Relaxed structures: Zn0.0625Cd0.9375Te/Hg0.5Cd0.5Te on CdTe(001)

Each layer is strained to the substrate's lattice, and an alloy is one quasirandom cell.

A superlattice of the two layers (Cd34Hg12Te48Zn2), relaxed in r2SCAN:
96
Lattice="9.232 0 0 0 9.232 0 0 0 38.9955" pbc="T T T"
Cd 0.001 4.618 0.763
Cd 4.615 4.619 0.778
Zn 0.002 9.229 0.792
Cd 4.615 9.231 0.786
Te 2.204 0.001 2.301
Te 7.03 0 2.3
Te 2.306 4.617 2.394
Te 6.927 4.616 2.394
Cd 2.291 2.282 3.983
Cd 6.942 2.282 3.984
Cd 2.291 6.951 3.984
Cd 6.942 6.951 3.984
Te 0.001 2.308 5.635
Te 4.616 2.301 5.602
Te 0 6.924 5.635
Te 4.616 6.932 5.602
Cd 4.616 0 7.243
Cd 0 0 7.257
Cd 0 4.616 7.263
Cd 4.616 4.616 7.251
Te 2.31 0 8.874
Te 6.922 0 8.874
Te 2.302 4.616 8.901
Te 6.93 4.616 8.902
Cd 2.282 2.293 10.522
Cd 6.95 2.293 10.522
Cd 2.282 6.939 10.522
Cd 6.95 6.939 10.523
Te 4.616 2.308 12.112
Te 4.616 6.924 12.112
Te 0 2.203 12.201
Te 0 7.028 12.201
Zn 0 0 13.714
Cd 4.616 0 13.737
Cd -0.001 4.616 13.714
Cd 4.616 4.616 13.732
Te 2.196 0 15.237
Te 7.035 0 15.236
Te 2.303 4.615 15.344
Te 6.928 4.615 15.344
Cd 2.286 2.274 16.925
Cd 6.945 2.273 16.924
Cd 2.287 6.958 16.924
Cd 6.945 6.958 16.924
Te 4.616 2.287 18.532
Te 4.616 6.946 18.532
Te 9.231 2.307 18.581
Te -0.001 6.921 18.579
Cd 4.618 0.001 20.192
Cd 4.618 4.615 20.153
Cd 9.229 4.614 20.21
Hg 9.23 9.23 20.219
Te 2.318 0.001 21.835
Te 2.322 4.614 21.811
Te 6.909 4.622 21.818
Te 6.912 9.228 21.841
Hg 2.313 2.312 23.469
Hg 6.919 2.313 23.471
Hg 2.314 6.919 23.465
Cd 6.919 6.919 23.47
Te 0.001 2.309 25.103
Te 4.615 2.31 25.116
Te -0.001 6.924 25.097
Te 4.62 6.918 25.11
Hg 0.002 0 26.744
Hg 0 4.618 26.74
Cd 4.615 4.616 26.747
Hg 4.617 9.23 26.75
Te 6.925 -0.001 28.394
Te 2.311 4.622 28.379
Te 6.918 4.616 28.383
Te 2.309 9.23 28.391
Hg 2.313 2.314 30.021
Cd 6.92 2.312 30.018
Cd 2.312 6.921 30.024
Cd 6.919 6.919 30.021
Te 9.227 2.319 31.649
Te -0.001 6.91 31.643
Te 4.623 2.323 31.672
Te 4.616 6.91 31.667
Cd 4.616 0 33.278
Hg 9.23 -0.001 33.271
Cd 0 4.615 33.296
Cd 4.618 4.617 33.335
Te 2.305 0 34.902
Te 6.923 9.228 34.907
Te 2.288 4.615 34.95
Te 6.946 4.62 34.955
Hg 2.272 2.286 36.57
Hg 6.959 2.286 36.573
Hg 2.272 6.945 36.569
Cd 6.958 6.945 36.57
Te 4.615 2.307 38.163
Te 4.622 6.927 38.157
Te 0.001 2.194 38.268
Te 9.227 7.038 38.262
